Relaxed structures from a DFT study of the Au adatom on Al-terminated P21/m AuAl(001)

They can include metastable forms and reference structures, such as a clean host or a free molecule. Learned potentials proposed many of the starting structures, and made any amorphous part.

A slab (Al42Au37), relaxed in r2SCAN with the first 30 atoms held:
79
Lattice="10.2602 -6.3307 0 10.2602 6.3307 0 0 0 25" pbc="T T F"
Al 7.695 -3.153 6.5
Al 11.115 -3.153 6.5
Al 14.535 -3.153 6.5
Al 7.695 3.178 6.5
Al 11.115 3.178 6.5
Al 14.535 3.178 6.5
Al 2.565 0.207 7.404
Al 5.985 0.207 7.404
Al 9.405 0.207 7.404
Al 12.825 0.207 7.404
Al 16.245 0.207 7.404
Al 19.665 0.207 7.404
Au 5.985 -2.21 8.419
Au 9.405 -2.21 8.419
Au 12.825 -2.21 8.419
Au 16.245 -2.21 8.419
Au 9.405 4.121 8.419
Au 12.825 4.121 8.419
Au 7.695 -4.614 8.666
Au 11.115 -4.614 8.666
Au 4.275 1.717 8.666
Au 7.695 1.717 8.666
Au 11.115 1.717 8.666
Au 14.535 1.717 8.666
Al 4.275 -0.7 9.682
Al 7.695 -0.7 9.682
Al 11.115 -0.7 9.682
Al 14.535 -0.7 9.682
Al 17.955 -0.7 9.682
Al 11.115 5.631 9.682
Al 9.404 -3.724 10.598
Al 12.82 -3.72 10.585
Al 5.978 2.594 10.586
Al 9.417 2.584 10.581
Al 12.813 2.592 10.607
Al 16.246 2.552 10.569
Au 5.995 -1.424 11.591
Au 11.124 -5.326 11.702
Au 2.558 -1.392 11.697
Au 9.401 -1.391 11.72
Au 12.817 -1.378 11.701
Au 16.255 -1.394 11.694
Au 4.255 1.015 11.706
Au 7.694 0.995 11.689
Au 14.541 0.999 11.719
Au 17.96 1.015 11.707
Au 9.403 4.918 11.668
Au 11.1 1.029 11.75
Al 11.113 -2.977 12.845
Al 7.684 3.305 12.842
Al 14.565 3.358 12.821
Al 7.661 -2.94 12.914
Al 14.543 -2.916 12.858
Al 11.098 3.407 12.937
Al 5.943 0.224 13.61
Al 16.36 0.334 13.744
Al 19.62 0.301 13.681
Al 2.656 0.358 13.729
Al 12.799 0.365 13.728
Al 9.327 0.369 13.757
Au 12.924 4.095 14.737
Au 9.48 -2.185 14.838
Au 12.741 -2.188 14.844
Au 9.22 4.03 14.849
Au 11.069 -4.617 14.885
Au 5.801 -2.14 14.857
Au 16.437 -2.074 14.869
Au 14.588 1.723 14.904
Au 4.452 1.984 14.92
Au 7.739 -4.489 14.998
Au 7.523 1.67 15.007
Au 11.075 1.778 14.989
Al 14.546 -0.683 15.717
Al 10.944 5.51 15.808
Al 7.761 -0.75 15.873
Al 11.114 -0.571 15.876
Al 18.064 -0.487 15.974
Al 5.344 -0.041 16.34
Au 2.87 0.218 16.341

A slab (Al42Au37), relaxed in r2SCAN with the first 30 atoms held:
79
Lattice="10.2602 -6.3307 0 10.2602 6.3307 0 0 0 25" pbc="T T F"
Al 7.695 -3.153 6.5
Al 11.115 -3.153 6.5
Al 14.535 -3.153 6.5
Al 7.695 3.178 6.5
Al 11.115 3.178 6.5
Al 14.535 3.178 6.5
Al 2.565 0.207 7.404
Al 5.985 0.207 7.404
Al 9.405 0.207 7.404
Al 12.825 0.207 7.404
Al 16.245 0.207 7.404
Al 19.665 0.207 7.404
Au 5.985 -2.21 8.419
Au 9.405 -2.21 8.419
Au 12.825 -2.21 8.419
Au 16.245 -2.21 8.419
Au 9.405 4.121 8.419
Au 12.825 4.121 8.419
Au 7.695 -4.614 8.666
Au 11.115 -4.614 8.666
Au 4.275 1.717 8.666
Au 7.695 1.717 8.666
Au 11.115 1.717 8.666
Au 14.535 1.717 8.666
Al 4.275 -0.7 9.682
Al 7.695 -0.7 9.682
Al 11.115 -0.7 9.682
Al 14.535 -0.7 9.682
Al 17.955 -0.7 9.682
Al 11.115 5.631 9.682
Al 9.405 -3.753 10.579
Al 12.843 -3.716 10.592
Al 5.973 2.611 10.589
Al 9.405 2.615 10.592
Al 12.838 2.611 10.589
Al 16.228 2.615 10.592
Au 9.405 -1.396 11.633
Au 11.131 -5.318 11.691
Au 2.582 -1.384 11.694
Au 5.983 -1.372 11.723
Au 12.826 -1.372 11.721
Au 16.23 -1.384 11.695
Au 4.285 1.023 11.715
Au 7.691 1.022 11.68
Au 11.119 1.022 11.68
Au 14.525 1.023 11.714
Au 17.939 1.013 11.691
Au 9.405 4.958 11.703
Al 7.684 -2.964 12.835
Al 11.126 -2.963 12.835
Al 11.121 3.382 12.85
Al 14.513 -2.946 12.892
Al 7.689 3.382 12.851
Al 14.557 3.385 12.893
Al 9.404 0.341 13.646
Al 2.582 0.377 13.703
Al 16.225 0.377 13.703
Al 19.667 0.412 13.705
Al 6.027 0.364 13.755
Al 12.785 0.364 13.754
Au 9.404 -2.17 14.714
Au 16.236 -2.135 14.83
Au 9.407 4.236 14.822
Au 12.831 4.197 14.829
Au 7.67 -4.519 14.942
Au 11.141 -4.517 14.944
Au 6.049 -2.109 14.897
Au 12.764 -2.108 14.896
Au 7.704 1.857 14.925
Au 11.107 1.856 14.923
Au 4.279 1.807 14.959
Au 14.53 1.808 14.961
Al 4.278 -0.587 15.812
Al 14.532 -0.584 15.816
Al 17.942 -0.564 15.801
Al 11.129 5.769 15.805
Al 7.802 -0.585 15.902
Al 11.009 -0.587 15.9
Au 9.407 0.871 17.072

A slab (Al42Au37), relaxed in r2SCAN with the first 30 atoms held:
79
Lattice="10.2602 -6.3307 0 10.2602 6.3307 0 0 0 25" pbc="T T F"
Al 7.695 -3.153 6.5
Al 11.115 -3.153 6.5
Al 14.535 -3.153 6.5
Al 7.695 3.178 6.5
Al 11.115 3.178 6.5
Al 14.535 3.178 6.5
Al 2.565 0.207 7.404
Al 5.985 0.207 7.404
Al 9.405 0.207 7.404
Al 12.825 0.207 7.404
Al 16.245 0.207 7.404
Al 19.665 0.207 7.404
Au 5.985 -2.21 8.419
Au 9.405 -2.21 8.419
Au 12.825 -2.21 8.419
Au 16.245 -2.21 8.419
Au 9.405 4.121 8.419
Au 12.825 4.121 8.419
Au 7.695 -4.614 8.666
Au 11.115 -4.614 8.666
Au 4.275 1.717 8.666
Au 7.695 1.717 8.666
Au 11.115 1.717 8.666
Au 14.535 1.717 8.666
Al 4.275 -0.7 9.682
Al 7.695 -0.7 9.682
Al 11.115 -0.7 9.682
Al 14.535 -0.7 9.682
Al 17.955 -0.7 9.682
Al 11.115 5.631 9.682
Al 9.393 -3.72 10.589
Al 12.824 -3.717 10.592
Al 5.997 2.61 10.589
Al 9.388 2.615 10.592
Al 12.824 2.577 10.579
Al 16.263 2.614 10.592
Au 2.564 -1.397 11.635
Au 11.111 -5.31 11.68
Au 5.987 -1.373 11.721
Au 9.391 -1.385 11.695
Au 12.824 -1.374 11.703
Au 16.262 -1.385 11.695
Au 4.278 1.02 11.681
Au 7.686 1.022 11.714
Au 11.098 1.012 11.692
Au 14.551 1.012 11.691
Au 17.966 1.022 11.714
Au 9.402 4.958 11.723
Al 14.541 -2.95 12.85
Al 11.104 3.366 12.835
Al 14.546 3.367 12.835
Al 11.11 -2.951 12.854
Al 7.675 -2.947 12.89
Al 7.715 3.383 12.893
Al 2.563 0.338 13.648
Al 9.384 0.374 13.704
Al 12.827 0.41 13.705
Al 16.262 0.374 13.702
Al 5.947 0.362 13.753
Al 19.707 0.363 13.755
Au 12.824 4.155 14.716
Au 9.394 -2.137 14.832
Au 12.829 -2.098 14.822
Au 16.248 -2.137 14.831
Au 11.124 -4.476 14.928
Au 5.928 -2.112 14.893
Au 11.088 1.808 14.942
Au 14.562 1.811 14.945
Au 4.267 1.851 14.922
Au 9.466 4.219 14.895
Au 7.699 -4.527 14.957
Au 7.69 1.807 14.962
Al 7.693 -0.585 15.818
Al 11.102 -0.568 15.801
Al 14.548 -0.562 15.807
Al 17.956 -0.589 15.812
Al 0.959 -0.591 15.9
Al 4.173 -0.592 15.896
Au 2.568 0.86 17.071

A slab (Al42Au37), relaxed in r2SCAN with the first 30 atoms held:
79
Lattice="10.2602 -6.3307 0 10.2602 6.3307 0 0 0 25" pbc="T T F"
Al 7.695 -3.153 6.5
Al 11.115 -3.153 6.5
Al 14.535 -3.153 6.5
Al 7.695 3.178 6.5
Al 11.115 3.178 6.5
Al 14.535 3.178 6.5
Al 2.565 0.207 7.404
Al 5.985 0.207 7.404
Al 9.405 0.207 7.404
Al 12.825 0.207 7.404
Al 16.245 0.207 7.404
Al 19.665 0.207 7.404
Au 5.985 -2.21 8.419
Au 9.405 -2.21 8.419
Au 12.825 -2.21 8.419
Au 16.245 -2.21 8.419
Au 9.405 4.121 8.419
Au 12.825 4.121 8.419
Au 7.695 -4.614 8.666
Au 11.115 -4.614 8.666
Au 4.275 1.717 8.666
Au 7.695 1.717 8.666
Au 11.115 1.717 8.666
Au 14.535 1.717 8.666
Al 4.275 -0.7 9.682
Al 7.695 -0.7 9.682
Al 11.115 -0.7 9.682
Al 14.535 -0.7 9.682
Al 17.955 -0.7 9.682
Al 11.115 5.631 9.682
Al 9.36 -3.828 10.582
Al 12.829 -3.71 10.591
Al 12.882 2.546 10.598
Al 5.964 2.617 10.583
Al 9.338 2.622 10.586
Al 16.19 2.616 10.617
Au 9.436 -1.451 11.562
Au 11.052 1.031 11.617
Au 11.13 -5.329 11.689
Au 2.681 -1.413 11.664
Au 12.794 -1.351 11.722
Au 16.288 -1.394 11.708
Au 4.27 1.018 11.706
Au 7.632 1.007 11.699
Au 9.303 4.977 11.705
Au 5.92 -1.377 11.805
Au 14.537 0.991 11.814
Au 17.869 1.006 11.756
Al 11.13 3.474 12.671
Al 7.673 -2.96 12.788
Al 14.53 -2.956 12.78
Al 11.149 -2.955 12.889
Al 14.577 3.35 13.018
Al 7.695 3.351 12.958
Al 9.309 0.149 13.572
Al 2.494 0.27 13.683
Al 19.776 0.458 13.727
Al 15.975 0.154 13.941
Al 6.288 0.39 13.926
Al 13.18 0.24 14.001
Au 11.118 1.685 14.444
Au 9.318 -2.314 14.741
Au 16.13 -2.302 14.795
Au 4.292 1.646 14.813
Au 17.82 1.65 14.816
Au 9.648 4.239 14.776
Au 13.114 -2.198 14.858
Au 11.243 -4.462 15.03
Au 6.396 -2.027 15.049
Au 12.663 4.128 14.977
Au 8.026 1.884 15.086
Au 14.758 2.026 15.224
Al 4.339 -0.778 15.617
Al 17.975 -0.793 15.599
Al 11.169 -0.873 15.668
Al 0.878 -0.439 16.002
Al 8.198 -0.465 16.161
Al 12.561 1.891 16.543
Au 10.226 0.823 17.147

A slab (Al42Au37), relaxed in r2SCAN with the first 30 atoms held:
79
Lattice="10.2602 -6.3307 0 10.2602 6.3307 0 0 0 25" pbc="T T F"
Al 7.695 -3.153 6.5
Al 11.115 -3.153 6.5
Al 14.535 -3.153 6.5
Al 7.695 3.178 6.5
Al 11.115 3.178 6.5
Al 14.535 3.178 6.5
Al 2.565 0.207 7.404
Al 5.985 0.207 7.404
Al 9.405 0.207 7.404
Al 12.825 0.207 7.404
Al 16.245 0.207 7.404
Al 19.665 0.207 7.404
Au 5.985 -2.21 8.419
Au 9.405 -2.21 8.419
Au 12.825 -2.21 8.419
Au 16.245 -2.21 8.419
Au 9.405 4.121 8.419
Au 12.825 4.121 8.419
Au 7.695 -4.614 8.666
Au 11.115 -4.614 8.666
Au 4.275 1.717 8.666
Au 7.695 1.717 8.666
Au 11.115 1.717 8.666
Au 14.535 1.717 8.666
Al 4.275 -0.7 9.682
Al 7.695 -0.7 9.682
Al 11.115 -0.7 9.682
Al 14.535 -0.7 9.682
Al 17.955 -0.7 9.682
Al 11.115 5.631 9.682
Al 9.374 -3.785 10.577
Al 12.83 -3.779 10.582
Al 12.867 2.53 10.601
Al 6.012 2.59 10.604
Al 9.365 2.627 10.576
Al 16.227 2.626 10.575
Au 9.393 -1.422 11.632
Au 11.107 -5.338 11.721
Au 2.627 -1.43 11.665
Au 5.935 -1.371 11.745
Au 12.786 -1.44 11.661
Au 16.284 -1.401 11.718
Au 4.288 1.007 11.727
Au 7.72 0.997 11.745
Au 11.054 0.997 11.668
Au 17.906 1.011 11.709
Au 9.342 4.973 11.71
Au 14.625 0.983 11.757
Al 7.635 -2.984 12.791
Al 11.074 -2.964 12.846
Al 14.547 -2.959 12.817
Al 11.107 3.417 12.751
Al 7.716 3.344 12.905
Al 14.559 3.326 12.957
Al 12.852 0.414 13.545
Al 9.488 0.106 13.748
Al 2.527 0.286 13.667
Al 19.596 0.441 13.739
Al 6.053 0.501 13.808
Al 15.685 -0.05 14.057
Au 9.142 -2.405 14.782
Au 6.069 -2.11 14.834
Au 17.531 1.586 14.777
Au 11.116 1.881 14.764
Au 9.5 4.237 14.788
Au 11.159 -4.508 14.946
Au 16.319 -2.488 14.872
Au 4.128 1.777 14.94
Au 12.73 4.242 14.862
Au 13.642 -1.659 14.978
Au 7.972 1.738 15.009
Au 14.463 1.955 15.194
Al 17.898 -0.732 15.678
Al 4.282 -0.616 15.767
Al 0.822 -0.486 15.9
Al 11.455 -2.212 15.984
Al 7.654 -0.587 16.02
Al 12.684 0.387 16.255
Au 10.14 -0.158 16.414

A slab (Al42Au37), relaxed in r2SCAN with the first 30 atoms held:
79
Lattice="10.2602 -6.3307 0 10.2602 6.3307 0 0 0 25" pbc="T T F"
Al 7.695 -3.153 6.5
Al 11.115 -3.153 6.5
Al 14.535 -3.153 6.5
Al 7.695 3.178 6.5
Al 11.115 3.178 6.5
Al 14.535 3.178 6.5
Al 2.565 0.207 7.404
Al 5.985 0.207 7.404
Al 9.405 0.207 7.404
Al 12.825 0.207 7.404
Al 16.245 0.207 7.404
Al 19.665 0.207 7.404
Au 5.985 -2.21 8.419
Au 9.405 -2.21 8.419
Au 12.825 -2.21 8.419
Au 16.245 -2.21 8.419
Au 9.405 4.121 8.419
Au 12.825 4.121 8.419
Au 7.695 -4.614 8.666
Au 11.115 -4.614 8.666
Au 4.275 1.717 8.666
Au 7.695 1.717 8.666
Au 11.115 1.717 8.666
Au 14.535 1.717 8.666
Al 4.275 -0.7 9.682
Al 7.695 -0.7 9.682
Al 11.115 -0.7 9.682
Al 14.535 -0.7 9.682
Al 17.955 -0.7 9.682
Al 11.115 5.631 9.682
Al 9.432 -3.74 10.604
Al 12.787 -3.705 10.575
Al 6.028 2.532 10.601
Al 12.794 2.545 10.577
Al 9.387 2.626 10.575
Al 16.251 2.552 10.582
Au 2.554 -1.422 11.63
Au 11.141 -5.333 11.744
Au 5.948 -1.439 11.662
Au 9.445 -1.401 11.718
Au 12.762 -1.357 11.708
Au 16.309 -1.429 11.666
Au 4.216 0.997 11.668
Au 11.065 1.012 11.71
Au 14.529 0.993 11.72
Au 17.969 1.008 11.728
Au 9.356 4.96 11.744
Au 7.785 0.983 11.759
Al 14.527 -2.912 12.75
Al 7.708 -2.958 12.82
Al 11.057 3.348 12.791
Al 14.495 3.367 12.845
Al 11.137 -2.988 12.905
Al 7.721 3.327 12.955
Al 6.015 0.411 13.548
Al 2.647 0.106 13.747
Al 16.209 0.288 13.668
Al 12.758 0.439 13.736
Al 9.478 -5.832 13.806
Al 8.853 -0.049 14.058
Au 12.919 -2.094 14.786
Au 10.698 1.589 14.778
Au 4.276 1.881 14.759
Au 12.568 3.928 14.781
Au 9.489 4.22 14.834
Au 7.555 -4.553 14.941
Au 9.486 -2.486 14.876
Au 16.152 -2.089 14.862
Au 14.58 1.823 14.944
Au 11.394 -4.593 15.011
Au 6.812 -1.654 14.986
Au 7.626 1.955 15.191
Al 11.063 -0.727 15.682
Al 17.965 -0.616 15.766
Al 14.501 -0.487 15.897
Al 4.622 -2.212 15.982
Al 11.077 5.741 16.019
Al 5.845 0.392 16.256
Au 3.304 -0.158 16.413

A slab (Al42Au37), relaxed in r2SCAN with the first 30 atoms held:
79
Lattice="10.2602 -6.3307 0 10.2602 6.3307 0 0 0 25" pbc="T T F"
Al 7.695 -3.153 6.5
Al 11.115 -3.153 6.5
Al 14.535 -3.153 6.5
Al 7.695 3.178 6.5
Al 11.115 3.178 6.5
Al 14.535 3.178 6.5
Al 2.565 0.207 7.404
Al 5.985 0.207 7.404
Al 9.405 0.207 7.404
Al 12.825 0.207 7.404
Al 16.245 0.207 7.404
Al 19.665 0.207 7.404
Au 5.985 -2.21 8.419
Au 9.405 -2.21 8.419
Au 12.825 -2.21 8.419
Au 16.245 -2.21 8.419
Au 9.405 4.121 8.419
Au 12.825 4.121 8.419
Au 7.695 -4.614 8.666
Au 11.115 -4.614 8.666
Au 4.275 1.717 8.666
Au 7.695 1.717 8.666
Au 11.115 1.717 8.666
Au 14.535 1.717 8.666
Al 4.275 -0.7 9.682
Al 7.695 -0.7 9.682
Al 11.115 -0.7 9.682
Al 14.535 -0.7 9.682
Al 17.955 -0.7 9.682
Al 11.115 5.631 9.682
Al 9.418 -3.753 10.583
Al 12.846 -3.739 10.594
Al 5.964 2.592 10.593
Al 9.392 2.578 10.584
Al 12.846 2.601 10.591
Al 16.225 2.602 10.593
Au 11.136 -5.325 11.71
Au 2.572 -1.389 11.674
Au 5.978 -1.388 11.68
Au 9.403 -1.397 11.655
Au 12.836 -1.395 11.691
Au 16.234 -1.395 11.689
Au 4.277 1.001 11.747
Au 7.671 1.007 11.71
Au 11.128 1.008 11.684
Au 14.534 1.015 11.735
Au 17.945 1.007 11.686
Au 9.407 4.934 11.66
Al 7.699 -2.973 12.832
Al 11.112 3.358 12.834
Al 11.118 -2.957 12.852
Al 14.534 -2.959 12.893
Al 7.692 3.375 12.853
Al 14.535 3.396 12.909
Al 9.41 0.348 13.66
Al 12.786 0.305 13.722
Al 16.28 0.302 13.716
Al 19.663 0.351 13.67
Al 2.549 0.333 13.754
Al 6.005 0.343 13.764
Au 9.387 -2.176 14.798
Au 6.141 -2.106 14.817
Au 9.425 4.165 14.802
Au 12.677 4.215 14.816
Au 7.699 -4.558 14.935
Au 11.092 -4.524 14.935
Au 12.791 -2.169 14.872
Au 16.275 -2.176 14.87
Au 14.536 1.703 14.918
Au 7.733 1.81 14.937
Au 11.101 1.774 14.938
Au 4.269 1.792 14.966
Al 4.273 -0.583 15.823
Al 11.054 -0.598 15.824
Al 14.536 -0.643 15.829
Al 18.005 -0.599 15.823
Al 7.83 -0.521 15.865
Al 10.997 5.806 15.864
Au 14.546 3.585 16.918
